Relaxed structures from a DFT study of a C dangling bond (backed by three Si) near the interface of SiO2 on the polar faces of 4H-SiC

They can include metastable forms and reference structures, such as a clean host or a free molecule. Learned potentials proposed many of the starting structures, and made any amorphous part.

A reaction's end (C91H9O63Si120, charge +1), relaxed in r2SCAN:
283
Lattice="11.0972 0 0 -0.4268 11.089 0 -0.8096 0.6209 25.9901" pbc="T T T"
C 4.067 4.624 0.501
C 4.928 1.626 0.639
C 3.173 7.605 0.614
C 7.959 1.039 0.727
C 0.993 5.284 0.711
C 6.161 6.854 0.691
C 0.105 8.298 0.675
C 8.256 9.028 0.69
C 10.845 0.118 0.751
C 1.89 2.368 0.751
C 10.017 3.05 0.778
C 7.038 3.888 0.764
C 9.207 6.08 0.81
C 5.296 9.809 0.772
C 2.302 10.534 0.752
Si 3.628 2.889 1.233
Si 2.773 5.83 1.174
Si 6.594 2.172 1.342
Si 5.742 5.121 1.291
Si 4.891 8.078 1.33
Si 7.019 10.324 1.267
Si 1.453 0.654 1.38
Si 0.611 3.558 1.383
Si 8.741 4.311 1.38
Si 7.849 7.322 1.351
Si 1.975 8.8 1.366
Si 9.93 9.537 1.371
Si 4.034 11.038 1.36
Si 9.625 1.37 1.494
Si -0.199 6.503 1.471
C 2.755 5.834 3.121
C 6.594 2.147 3.226
C 3.62 2.891 3.157
C 8.739 4.357 3.249
C 5.731 5.105 3.188
C 7.875 7.315 3.226
C 4.877 8.065 3.209
C 1.891 8.79 3.218
C 9.997 9.515 3.239
C 7.03 10.309 3.183
C 4.032 11.03 3.233
C 1.467 0.662 3.253
C 9.601 1.385 3.324
C 0.621 3.604 3.256
C -0.209 6.576 3.288
Si 5.31 3.381 3.843
Si 2.345 4.116 3.826
Si 4.454 6.333 3.826
Si 6.591 8.569 3.838
Si 6.17 0.427 3.861
Si 3.184 1.175 3.858
Si 0.209 1.89 3.922
Si 8.296 2.63 3.889
Si 10.445 4.829 3.895
Si 7.437 5.589 3.855
Si 1.51 7.057 3.865
Si 9.575 7.804 3.888
Si 3.614 9.304 3.865
Si 0.611 10.027 3.878
Si 8.72 10.751 3.897
C 6.169 0.414 5.749
C 5.313 3.377 5.739
C 2.344 4.121 5.731
C 7.443 5.592 5.741
C 4.455 6.338 5.724
C 1.496 7.069 5.747
C 6.589 8.562 5.731
C 3.183 1.169 5.755
C 0.201 1.894 5.79
C 8.297 2.63 5.764
C 10.444 4.848 5.765
C 9.586 7.804 5.762
C 3.604 9.299 5.751
C 0.62 10.024 5.765
C 8.724 10.751 5.772
Si 1.481 0.666 6.407
Si 9.578 1.393 6.39
Si 6.585 2.135 6.382
Si 3.614 2.889 6.391
Si 0.641 3.625 6.387
Si 8.726 4.358 6.377
Si 5.73 5.106 6.365
Si 2.766 5.838 6.39
Si -0.216 6.576 6.378
Si 7.864 7.324 6.367
Si 4.884 8.062 6.375
Si 1.906 8.795 6.395
Si 10.009 9.529 6.403
Si 7.014 10.275 6.399
Si 4.036 11.024 6.393
C 8.731 4.357 8.248
C 5.727 5.111 8.244
C -0.213 6.581 8.247
C 7.863 7.332 8.237
C 1.479 0.669 8.29
C 9.577 1.391 8.257
C 6.582 2.126 8.26
C 3.614 2.885 8.285
C 0.644 3.628 8.259
C 2.76 5.841 8.281
C 4.886 8.063 8.264
C 1.907 8.796 8.279
C 10.011 9.535 8.281
C 7.014 10.279 8.286
C 4.034 11.019 8.285
Si 6.993 3.858 8.845
Si 9.162 6.114 8.835
Si 7.874 0.918 8.923
Si 4.883 1.651 8.946
Si 1.91 2.401 8.931
Si 10.039 3.106 8.858
Si 4.034 4.608 8.926
Si 1.053 5.346 8.919
Si 6.164 6.831 8.896
Si 3.189 7.565 8.924
Si 0.197 8.301 8.909
Si 8.296 9.046 8.911
Si 5.309 9.784 8.928
Si 2.332 10.523 8.922
Si -0.665 11.266 8.915
C 10.05 3.096 10.717
C 6.984 3.849 10.694
C 9.161 6.12 10.681
C 7.877 0.923 10.83
C 1.907 2.41 10.834
C 4.037 4.61 10.829
C 1.051 5.344 10.825
C 6.166 6.831 10.79
C 3.192 7.569 10.826
C 0.193 8.296 10.796
C 8.295 9.046 10.802
C 5.309 9.784 10.829
C 2.326 10.525 10.807
C -0.669 11.275 10.803
C 4.88 1.651 10.871
Si 8.731 4.356 11.116
Si 1.471 0.676 11.42
Si 5.771 5.094 11.402
Si -0.259 6.562 11.411
Si 7.881 7.3 11.402
Si 1.896 8.8 11.431
Si 10.013 9.544 11.409
Si 9.586 1.427 11.464
Si 6.605 2.165 11.462
Si 3.6 2.902 11.51
Si 0.603 3.623 11.468
Si 2.764 5.845 11.467
Si 4.901 8.061 11.475
Si 7.019 10.28 11.452
Si 4.021 10.999 11.489
C 8.738 4.341 12.839
C 1.476 0.679 13.275
C 5.814 5.082 13.281
C -0.287 6.536 13.311
C 7.899 7.273 13.298
C 1.877 8.798 13.303
C 10.015 9.56 13.277
C 7.019 10.281 13.338
C 9.583 1.455 13.439
C 6.618 2.178 13.393
C 0.564 3.628 13.419
C 2.782 5.86 13.371
C 4.918 8.056 13.416
C 4.018 10.981 13.408
C 3.582 2.922 13.47
Si 7.635 5.44 13.815
Si 8.354 2.881 13.897
Si 10.194 4.795 13.868
Si 4.553 6.3 13.938
Si 1.419 7.075 13.912
Si 9.594 7.818 13.866
Si 0.617 10.047 13.9
Si 8.728 10.781 13.943
Si 6.167 0.429 13.976
Si 3.163 1.148 13.973
Si 0.224 1.876 14.005
Si 5.346 3.414 13.976
Si 6.661 8.529 13.979
Si 3.555 9.217 14.044
Si 2.246 4.196 14.056
C 8.717 4.408 15.164
H 1.258 7.149 15.358
O 9.536 7.954 15.496
O 0.671 10.217 15.546
O 6.051 0.436 15.591
O 2.959 1.031 15.604
O 5.508 3.624 15.608
O 4.788 6.164 15.568
O 6.987 8.571 15.613
O 8.733 10.529 15.576
O 0.428 1.665 15.666
O 1.992 4.48 15.673
O 3.324 8.944 15.661
Si 8.485 9.018 16.147
Si 1.532 0.551 16.233
H 8.697 4.45 16.25
Si 5.183 4.914 16.535
H 10.398 1.75 17.105
Si 2.396 5.133 17.111
O 2.439 6.749 17.109
Si 3.076 8.246 17.121
Si 6.216 0.753 17.153
O 7.441 1.792 17.317
O 3.877 4.567 17.425
O 6.274 5.283 17.664
O 8.754 8.975 17.716
O 1.65 0.425 17.834
O 4.88 1.46 17.756
O 4.539 8.18 17.793
O 6.077 10.412 17.876
O 10.009 1.532 17.965
O 2.087 9.109 18.073
O 1.497 4.581 18.341
Si 8.599 2.163 18.382
O 8.723 3.784 18.519
Si 5.575 9.069 18.64
O 8.952 6.494 18.702
Si 8.388 7.998 18.945
Si 1.475 10.332 18.941
O 6.776 8.07 19.054
Si 4.557 2.221 19.154
O 2.993 2.602 19.298
Si 5.881 5.045 19.26
O 5.489 3.489 19.427
Si 8.7 5.088 19.481
O 0.058 10.028 19.649
Si 1.881 3.703 19.661
H 4.831 5.94 19.735
O 8.147 1.467 19.778
O 4.848 9.553 19.987
O 7.229 5.24 20.142
O 0.527 2.999 20.213
O 2.497 10.674 20.175
O 4.97 1.166 20.302
O 9.041 8.598 20.286
O 9.801 4.884 20.644
Si 4.051 10.767 20.666
Si 10.082 9.711 20.81
O 2.431 4.655 20.89
Si 8.661 1.183 21.273
Si -0.524 3.616 21.293
O 9.249 11.004 21.318
O 9.51 2.493 21.737
O 1.068 6.723 21.756
O -0.235 9.051 22.079
O 7.348 0.94 22.219
Si 1.647 5.26 22.174
O 4.504 10.669 22.226
O 0.393 4.246 22.504
Si 0.196 7.66 22.74
Si 5.612 11.526 23.052
O 9.974 6.808 23.197
O 2.521 5.53 23.518
O 5.217 1.567 23.838
O 8.813 4.486 24.122
O 1.117 7.94 24.062
O 4.093 3.697 24.215
O 9.783 2.05 24.313
O 5.084 5.98 24.309
O 3.939 8.172 24.26
O 6.687 8.235 24.281
O 2.398 10.116 24.334
O 8.7 10.38 24.337
O 6.142 10.646 24.295
O 2.607 1.586 24.37
O -0.009 11.203 24.351
Si 9.615 5.879 24.455
Si 3.675 5.175 24.598
Si 4.069 2.203 24.743
Si 2.448 8.555 24.746
Si 5.325 7.503 24.81
Si 7.298 9.676 24.821
Si 1.502 11.316 24.893
Si 9.621 11.639 24.873
Si 8.799 3.127 25.042
O 7.458 2.131 25.319
O -0.073 5.652 25.279
O 8.632 6.834 25.364
H 0.997 3.004 25.646
H 6.253 4.495 25.66
H 4.459 10.445 25.669
H -0.176 9.352 25.789
H 9.858 8.343 25.857

A reaction's end (C91H9O63Si120, charge +1), relaxed in r2SCAN:
283
Lattice="11.0972 0 0 -0.4268 11.089 0 -0.8096 0.6209 25.9901" pbc="T T T"
C 4.055 4.627 0.503
C 4.927 1.63 0.643
C 3.17 7.617 0.624
C 7.956 1.036 0.73
C 0.974 5.289 0.707
C 6.148 6.853 0.706
C 8.267 9.019 0.701
C 10.848 0.11 0.758
C 1.883 2.374 0.753
C 10.01 3.044 0.778
C 7.025 3.882 0.771
C 9.175 6.059 0.807
C 5.301 9.809 0.776
C 2.318 10.56 0.752
C 0.186 8.293 1.077
Si 3.623 2.891 1.231
Si 2.754 5.844 1.167
Si 6.59 2.168 1.343
Si 5.731 5.12 1.295
Si 7.845 7.312 1.349
Si 4.88 8.08 1.332
Si 1.938 8.827 1.337
Si 7.025 10.32 1.266
Si 1.457 0.656 1.378
Si 0.601 3.565 1.376
Si 8.728 4.304 1.379
Si -0.239 6.534 1.434
Si 9.944 9.525 1.374
Si 4.038 11.042 1.357
Si 9.625 1.365 1.49
C 2.747 5.837 3.122
C 6.59 2.146 3.231
C 3.616 2.893 3.159
C 5.724 5.105 3.194
C 7.873 7.312 3.23
C 4.877 8.067 3.215
C 7.029 10.308 3.187
C 4.033 11.032 3.237
C 1.466 0.662 3.256
C 9.598 1.385 3.325
C 0.616 3.601 3.255
C 8.73 4.351 3.254
C -0.221 6.565 3.307
C 1.898 8.798 3.253
C 10 9.515 3.282
Si 5.306 3.381 3.843
Si 2.339 4.118 3.821
Si 4.447 6.335 3.825
Si 6.59 8.567 3.837
Si 6.168 0.428 3.861
Si 3.183 1.176 3.857
Si 0.207 1.889 3.92
Si 8.291 2.628 3.889
Si 10.437 4.819 3.891
Si 7.432 5.587 3.855
Si 1.501 7.059 3.858
Si 9.572 7.795 3.893
Si 3.623 9.308 3.867
Si 0.618 10.03 3.889
Si 8.709 10.76 3.9
C 5.31 3.376 5.742
C 2.341 4.122 5.732
C 7.439 5.592 5.744
C 4.451 6.339 5.727
C 6.588 8.562 5.735
C 6.168 0.414 5.752
C 3.182 1.17 5.758
C 0.199 1.895 5.792
C 8.294 2.629 5.767
C 10.44 4.848 5.769
C 1.491 7.07 5.752
C 9.582 7.804 5.774
C 3.604 9.301 5.76
C 0.62 10.028 5.779
C 8.723 10.752 5.78
Si 1.481 0.67 6.41
Si 9.578 1.397 6.391
Si 6.583 2.135 6.382
Si 3.612 2.89 6.391
Si 0.641 3.625 6.385
Si 8.721 4.358 6.376
Si 5.726 5.106 6.365
Si 2.763 5.838 6.388
Si -0.219 6.574 6.378
Si 7.859 7.323 6.368
Si 4.883 8.06 6.375
Si 1.907 8.796 6.397
Si 10.007 9.53 6.406
Si 7.009 10.274 6.4
Si 4.035 11.027 6.395
C 5.725 5.112 8.246
C 7.861 7.333 8.241
C 1.477 0.671 8.295
C 9.575 1.392 8.261
C 6.58 2.127 8.262
C 3.612 2.886 8.287
C 0.641 3.629 8.261
C 8.73 4.359 8.25
C 2.758 5.842 8.282
C -0.215 6.583 8.252
C 4.884 8.065 8.267
C 1.905 8.797 8.283
C 10.01 9.536 8.286
C 7.013 10.28 8.289
C 4.033 11.021 8.288
Si 6.99 3.858 8.845
Si 9.16 6.114 8.836
Si 7.872 0.919 8.925
Si 4.881 1.653 8.947
Si 1.909 2.402 8.933
Si 10.037 3.108 8.859
Si 4.032 4.608 8.926
Si 1.052 5.347 8.92
Si 6.162 6.831 8.897
Si 3.187 7.566 8.925
Si 0.196 8.302 8.911
Si 8.294 9.047 8.912
Si 5.307 9.785 8.929
Si 2.33 10.524 8.924
Si -0.665 11.268 8.917
C 10.049 3.098 10.719
C 6.983 3.851 10.695
C 9.16 6.122 10.684
C 7.876 0.925 10.832
C 1.906 2.412 10.836
C 4.036 4.612 10.83
C 1.05 5.345 10.827
C 6.164 6.833 10.791
C 3.191 7.57 10.828
C 0.192 8.298 10.799
C 8.294 9.048 10.804
C 5.308 9.787 10.83
C 2.325 10.527 10.809
C -0.67 11.277 10.806
C 4.878 1.653 10.873
Si 8.729 4.358 11.116
Si 1.471 0.678 11.422
Si 5.769 5.096 11.402
Si -0.259 6.564 11.412
Si 7.879 7.303 11.402
Si 1.895 8.802 11.433
Si 10.012 9.546 11.411
Si 9.584 1.428 11.466
Si 6.604 2.166 11.464
Si 3.599 2.904 11.513
Si 0.603 3.625 11.471
Si 2.763 5.847 11.468
Si 4.9 8.064 11.477
Si 7.018 10.282 11.453
Si 4.02 11.001 11.491
C 8.74 4.341 12.84
C 1.475 0.681 13.276
C 5.814 5.083 13.281
C -0.286 6.538 13.312
C 7.899 7.274 13.297
C 1.876 8.8 13.305
C 10.015 9.562 13.277
C 7.019 10.283 13.339
C 9.583 1.456 13.441
C 6.618 2.18 13.394
C 0.565 3.63 13.421
C 2.782 5.862 13.371
C 4.918 8.058 13.416
C 4.018 10.983 13.408
C 3.582 2.924 13.472
Si 7.634 5.443 13.815
Si 8.354 2.881 13.899
Si 10.196 4.797 13.869
Si 4.553 6.303 13.938
Si 1.42 7.077 13.914
Si 9.595 7.82 13.865
Si 0.617 10.05 13.903
Si 8.728 10.782 13.945
Si 6.167 0.431 13.978
Si 3.163 1.151 13.975
Si 0.225 1.878 14.008
Si 5.346 3.416 13.978
Si 6.66 8.531 13.98
Si 3.555 9.22 14.047
Si 2.246 4.199 14.06
C 8.716 4.41 15.162
H 1.258 7.151 15.36
O 9.537 7.954 15.494
O 0.671 10.219 15.548
O 6.05 0.437 15.591
O 2.96 1.032 15.605
O 5.511 3.629 15.608
O 4.791 6.167 15.566
O 6.989 8.572 15.611
O 8.733 10.529 15.576
O 0.431 1.667 15.667
O 1.992 4.486 15.674
O 3.325 8.946 15.662
Si 8.487 9.019 16.147
Si 1.534 0.553 16.237
H 8.694 4.453 16.248
Si 5.185 4.919 16.537
H 10.403 1.753 17.116
Si 2.397 5.138 17.114
O 2.44 6.755 17.108
Si 3.084 8.249 17.125
Si 6.22 0.751 17.154
O 7.448 1.788 17.313
O 3.879 4.573 17.423
O 6.278 5.29 17.662
O 8.761 8.973 17.713
O 1.656 0.429 17.836
O 4.884 1.459 17.756
O 4.553 8.173 17.783
O 6.085 10.409 17.87
O 10.01 1.522 17.97
O 2.105 9.118 18.08
O 1.499 4.584 18.34
Si 8.6 2.156 18.387
O 8.724 3.778 18.512
Si 5.583 9.068 18.636
O 8.953 6.483 18.685
Si 8.4 7.988 18.939
Si 1.485 10.339 18.948
O 6.788 8.075 19.053
Si 4.564 2.223 19.154
O 3.001 2.608 19.294
Si 5.89 5.048 19.261
O 5.499 3.491 19.418
Si 8.707 5.082 19.476
Si 1.886 3.706 19.662
H 4.838 5.942 19.736
O 0.07 10.032 19.653
O 8.144 1.462 19.78
O 4.832 9.556 19.969
O 7.238 5.241 20.139
O 0.535 2.994 20.207
O 2.501 10.691 20.181
O 4.981 1.171 20.302
O 9.083 8.572 20.27
O 9.808 4.873 20.635
Si 4.057 10.774 20.668
Si -0.999 9.702 20.813
O 2.432 4.662 20.886
Si 8.664 1.174 21.276
Si -0.516 3.607 21.291
O 9.24 10.985 21.307
O 9.525 2.478 21.731
O 1.06 6.721 21.765
H 6.495 9.007 21.768
H 7.236 8.986 21.761
O -0.231 9.047 22.086
O 7.354 0.951 22.227
Si 1.645 5.261 22.175
O 4.521 10.667 22.222
O 0.4 4.236 22.5
Si 0.188 7.655 22.759
Si 5.627 11.518 23.062
O 9.965 6.797 23.196
O 2.523 5.518 23.517
O 5.222 1.551 23.85
O 8.822 4.463 24.106
O 1.118 7.924 24.072
O 4.104 3.694 24.22
O 9.766 2.024 24.317
O 5.08 5.977 24.32
O 3.932 8.168 24.272
O 6.685 8.216 24.322
O 2.399 10.113 24.335
O 8.717 10.352 24.345
O 6.163 10.633 24.298
O -0.001 11.222 24.34
O 2.614 1.583 24.367
Si 9.602 5.872 24.458
Si 3.673 5.169 24.601
Si 4.072 2.198 24.745
Si 5.313 7.498 24.828
Si 2.436 8.556 24.757
Si 7.316 9.656 24.83
Si 1.502 11.313 24.892
Si 9.63 11.615 24.877
Si 8.795 3.116 25.036
O 7.445 2.133 25.324
O -0.084 5.632 25.278
O 8.598 6.788 25.36
H 0.993 3.005 25.647
H 6.243 4.491 25.666
H 4.461 10.441 25.673

A reaction's end (C91H9O63Si120, charge +1), relaxed in r2SCAN:
283
Lattice="11.0972 0 0 -0.4268 11.089 0 -0.8096 0.6209 25.9901" pbc="T T T"
C 4.053 4.629 0.504
C 4.925 1.628 0.633
C 3.155 7.609 0.629
C 10.841 0.108 0.747
C 7.951 1.038 0.73
C 1.884 2.373 0.737
C 6.147 6.856 0.69
C 8.264 9.024 0.69
C 2.312 10.545 0.736
C 10.008 3.055 0.759
C 7.024 3.884 0.767
C 0.981 5.311 0.772
C 9.171 6.062 0.812
C 0.172 8.285 0.792
C 5.291 9.808 0.766
Si 3.624 2.886 1.232
Si 2.781 5.848 1.214
Si 6.586 2.169 1.345
Si 5.735 5.124 1.296
Si 7.838 7.324 1.349
Si 4.874 8.081 1.331
Si 1.884 8.816 1.345
Si 7.022 10.316 1.266
Si 1.453 0.649 1.365
Si 0.6 3.554 1.371
Si 8.724 4.311 1.388
Si -0.248 6.599 1.446
Si 9.969 9.5 1.373
Si 4.025 11.036 1.352
Si 9.625 1.358 1.487
C 2.748 5.84 3.134
C 1.463 0.665 3.243
C 6.587 2.148 3.227
C 3.614 2.894 3.153
C 0.615 3.613 3.24
C 5.723 5.108 3.189
C 7.869 7.317 3.225
C 4.872 8.069 3.209
C 1.898 8.802 3.224
C 9.992 9.52 3.249
C 7.027 10.31 3.182
C 4.028 11.032 3.228
C 9.597 1.389 3.317
C 8.73 4.353 3.252
C -0.23 6.571 3.284
Si 5.305 3.383 3.843
Si 2.338 4.118 3.824
Si 4.451 6.34 3.832
Si 6.586 8.571 3.836
Si 6.163 0.426 3.858
Si 3.18 1.173 3.853
Si 0.206 1.892 3.912
Si 8.291 2.629 3.888
Si 10.437 4.841 3.89
Si 7.433 5.592 3.855
Si 1.49 7.074 3.857
Si 9.571 7.807 3.891
Si 3.601 9.305 3.864
Si 0.611 10.026 3.878
Si 8.719 10.751 3.894
C 6.165 0.416 5.747
C 5.309 3.38 5.738
C 2.338 4.123 5.728
C 7.439 5.595 5.741
C 4.451 6.342 5.727
C 1.489 7.073 5.744
C 6.586 8.565 5.731
C 3.18 1.171 5.751
C 0.198 1.898 5.783
C 8.293 2.631 5.763
C 10.44 4.848 5.762
C 9.58 7.807 5.766
C 3.603 9.303 5.754
C 0.617 10.03 5.767
C 8.72 10.755 5.771
Si 1.478 0.669 6.403
Si 9.575 1.396 6.387
Si 6.582 2.136 6.379
Si 3.609 2.89 6.388
Si 0.636 3.628 6.383
Si 8.724 4.36 6.375
Si 5.727 5.109 6.365
Si 2.759 5.843 6.385
Si -0.221 6.578 6.375
Si 7.86 7.327 6.367
Si 4.881 8.067 6.375
Si 1.904 8.799 6.392
Si 10.006 9.533 6.401
Si 7.011 10.278 6.397
Si 4.033 11.025 6.392
C 8.729 4.36 8.248
C 5.725 5.113 8.244
C -0.215 6.584 8.247
C 7.86 7.334 8.238
C 1.477 0.673 8.289
C 9.576 1.394 8.256
C 6.58 2.129 8.259
C 3.611 2.887 8.283
C 0.642 3.63 8.257
C 2.757 5.843 8.279
C 4.884 8.066 8.266
C 1.905 8.799 8.278
C 10.009 9.538 8.281
C 7.012 10.282 8.285
C 4.032 11.023 8.285
Si 6.991 3.86 8.844
Si 9.16 6.117 8.834
Si 7.873 0.92 8.92
Si 4.881 1.654 8.943
Si 1.908 2.404 8.929
Si 10.037 3.109 8.856
Si 4.032 4.611 8.923
Si 1.051 5.349 8.917
Si 6.162 6.834 8.895
Si 3.187 7.569 8.922
Si 0.195 8.304 8.907
Si 8.295 9.049 8.909
Si 5.307 9.787 8.927
Si 2.329 10.526 8.92
Si -0.666 11.269 8.913
C 10.05 3.099 10.716
C 6.984 3.852 10.693
C 9.161 6.123 10.681
C 7.877 0.926 10.829
C 1.906 2.413 10.833
C 4.037 4.613 10.828
C 1.05 5.347 10.825
C 6.165 6.833 10.79
C 3.192 7.572 10.826
C 0.193 8.299 10.796
C 8.295 9.049 10.802
C 5.309 9.787 10.829
C 2.326 10.528 10.807
C -0.669 11.278 10.803
C 4.879 1.654 10.87
Si 8.731 4.358 11.114
Si 1.471 0.679 11.418
Si 5.771 5.096 11.4
Si -0.259 6.565 11.409
Si 7.881 7.303 11.401
Si 1.896 8.803 11.429
Si 10.013 9.547 11.408
Si 7.02 10.283 11.45
Si 9.586 1.43 11.461
Si 6.605 2.167 11.459
Si 3.601 2.905 11.507
Si 0.603 3.626 11.466
Si 2.764 5.848 11.464
Si 4.901 8.064 11.473
Si 4.021 11.002 11.486
C 8.739 4.343 12.838
C 1.477 0.682 13.275
C 5.815 5.084 13.28
C -0.285 6.539 13.311
C 7.901 7.276 13.298
C 1.879 8.801 13.304
C 10.017 9.563 13.278
C 7.022 10.284 13.338
C 9.585 1.458 13.439
C 6.62 2.18 13.392
C 0.566 3.631 13.42
C 2.783 5.863 13.37
C 4.92 8.059 13.416
C 4.02 10.985 13.407
C 3.584 2.925 13.469
Si 7.636 5.443 13.813
Si 8.355 2.883 13.895
Si 10.195 4.798 13.866
Si 4.554 6.303 13.935
Si 1.421 7.077 13.91
Si 9.596 7.82 13.865
Si 0.619 10.05 13.899
Si 8.73 10.784 13.942
Si 6.169 0.431 13.973
Si 3.165 1.152 13.97
Si 0.226 1.879 14.003
Si 5.348 3.416 13.973
Si 6.663 8.532 13.979
Si 3.558 9.221 14.042
Si 2.248 4.199 14.053
C 8.718 4.411 15.163
H 1.263 7.151 15.358
O 9.539 7.957 15.497
O 0.676 10.219 15.547
O 6.057 0.434 15.591
O 2.964 1.036 15.603
O 5.512 3.626 15.607
O 4.791 6.167 15.567
O 6.99 8.575 15.614
O 8.736 10.533 15.577
O 0.431 1.667 15.666
O 2.001 4.484 15.673
O 3.335 8.948 15.662
Si 8.489 9.022 16.146
Si 1.537 0.555 16.228
H 8.698 4.453 16.249
Si 5.19 4.917 16.532
Si 6.226 0.754 17.149
H 10.406 1.744 17.1
Si 2.407 5.139 17.107
O 2.45 6.755 17.113
Si 3.091 8.25 17.121
O 7.453 1.794 17.312
O 3.887 4.573 17.428
O 6.282 5.287 17.663
O 8.762 8.98 17.717
O 1.661 0.431 17.832
O 4.893 1.464 17.755
O 4.553 8.185 17.799
O 6.087 10.417 17.882
O 10.022 1.536 17.965
O 2.103 9.114 18.076
O 1.507 4.587 18.339
Si 8.609 2.162 18.378
O 8.732 3.784 18.521
Si 5.587 9.076 18.648
O 8.96 6.497 18.702
Si 8.401 8.002 18.945
Si 1.494 10.341 18.936
O 6.791 8.082 19.069
Si 4.57 2.223 19.152
O 3.003 2.597 19.292
Si 5.888 5.05 19.257
O 5.494 3.495 19.43
Si 8.705 5.09 19.477
Si 1.895 3.7 19.65
O 0.078 10.034 19.649
H 4.841 5.948 19.734
O 8.156 1.466 19.774
O 4.86 9.559 19.997
O 7.236 5.244 20.14
O 0.539 3.005 20.209
O 2.51 10.683 20.174
O 4.985 1.171 20.302
O 9.074 8.591 20.288
O 9.806 4.888 20.644
Si 4.063 10.775 20.673
Si -0.999 9.724 20.801
O 2.452 4.65 20.884
Si 8.668 1.183 21.27
Si -0.518 3.615 21.283
O 9.26 11.006 21.312
O 9.52 2.494 21.728
O 1.07 6.714 21.732
O -0.207 9.065 22.08
O 7.359 0.938 22.215
Si 1.662 5.249 22.158
O 4.507 10.683 22.235
O 0.4 4.251 22.496
Si 0.186 7.654 22.69
Si 5.623 11.537 23.058
O 9.955 6.805 23.16
O 2.495 5.531 23.529
O 5.245 1.601 23.827
O 8.843 4.446 24.077
O 1.082 7.787 24.095
O 4.043 3.688 24.206
O 2.647 1.52 24.34
O 9.751 2.029 24.302
O 5.072 5.973 24.304
O 3.905 8.149 24.262
O 6.659 8.241 24.272
O 2.278 10.033 24.278
O 8.696 10.365 24.323
O 6.145 10.655 24.3
O -0.021 11.245 24.315
Si 9.482 5.896 24.386
Si 3.667 5.17 24.607
Si 4.073 2.191 24.738
H 0.538 6.527 24.797
Si 5.308 7.5 24.814
Si 2.422 8.518 24.78
Si 7.296 9.673 24.828
Si 1.48 11.288 24.883
Si 9.614 11.62 24.874
Si 8.783 3.1 25.039
O -0.056 5.815 25.227
O 7.434 2.135 25.318
O 8.531 6.755 25.343
H 1.004 2.991 25.63
H 6.242 4.491 25.662
H -0.669 8.877 25.686
H 4.456 10.439 25.663
